Tetragonal CuTaGe from first principles

This crystal was built from CuTiGe (I4/mmm; itself a constructed crystal) by replacing Ti by Ta.

The geometry is from r2SCAN (our DFT code, 500 eV cutoff) under symmetry constraints. Values from the hybrid HSE06 (our DFT code) follow a separate relaxation.

Computing times, on virtual CPUs of a shared AMD EPYC server
Method | k-points | One run
r2SCAN (our DFT code) | 11×11×11 | 64 s on 1 CPU
TM (VASP) | 11×11×11 | not given
r2SCAN+SOC (our DFT code) | 11×11×11 | 75 s on 2 CPUs
HSE06 (our DFT code) | 9×9×9 | 40 s on 8 CPUs
One run is the wall time to compute the 6-atom cell from scratch, at fixed geometry with those k-points, plus any analysis of its bands, orbitals and charges, which differs between methods.

The plasma energy is the unscreened one, from the bands' slopes on the Fermi surface, which was sampled on a fine grid of its own, and not on the k-mesh. It is not the plasmon's energy, which is shifted by transitions between bands. Among metals that have been measured, Drude fits to optical data mostly come within 10% of such values for simple and noble metals. They are up to about 40% lower for transition metals and their compounds, and lower still for strongly correlated ones. The mean over directions is a root mean square. Spin-orbit coupling can matter with Ta: in tests on metals with 5d elements, it lowered the plasma energy by 5% typically and 17% at most. The resistivity is only the part that phonons cause in a perfect, ordered crystal, by the Boltzmann equation with harmonic phonons and no thermal expansion. In tests, half of 74 compounds measured 1.1 to 2 times r2SCAN's value, or 1.2 to 2.1 times PBEsol's, in part from their defects. A quarter measured more, carbides often several times as much, and a few about a third less than was computed. Spin-orbit coupling is left out, and can matter with Ta: in tests with Ta, W, Re, Ir and Pt, leaving it out put the resistivity 4 to 36% low. The mean over directions is the inverse of the mean conductivity, and is near a polycrystal's value. HSE06 tends to make a metal's bands too wide and its moments too large, so a GGA is often nearer to measurement.

{"space_group": "I4/mmm (No. 139)", "abc_angstrom": [3.611, 3.611, 13.428], "angles": [90, 90, 90], "sites": [["Ta", "4e", 0, 0, 0.1805], ["Cu", "4c", 0, 0.5, 0], ["Ge", "4e", 0, 0, 0.3753]]}

Property | Method and value
Formation energy (eV/atom) | r2SCAN gives −0.201, HSE06 gives −0.252
Volume per atom (Å³) | r2SCAN gives 14.59, HSE06 gives 14.68
Resistivity from phonons at 300 K (mean over directions), in μΩ cm | r2SCAN gives 28.4
Drude plasma energy (mean over directions), in eV | r2SCAN gives 3.16

It has no band gap in r2SCAN, and the states at the Fermi level are mainly Ta d. It has none in HSE06 either. With a finer grid through the Fermi surface, r2SCAN gives a Drude plasma energy (mean over directions) of 3.27 eV.

At 0 K, r2SCAN finds no imaginary vibration in a supercell of 384 atoms.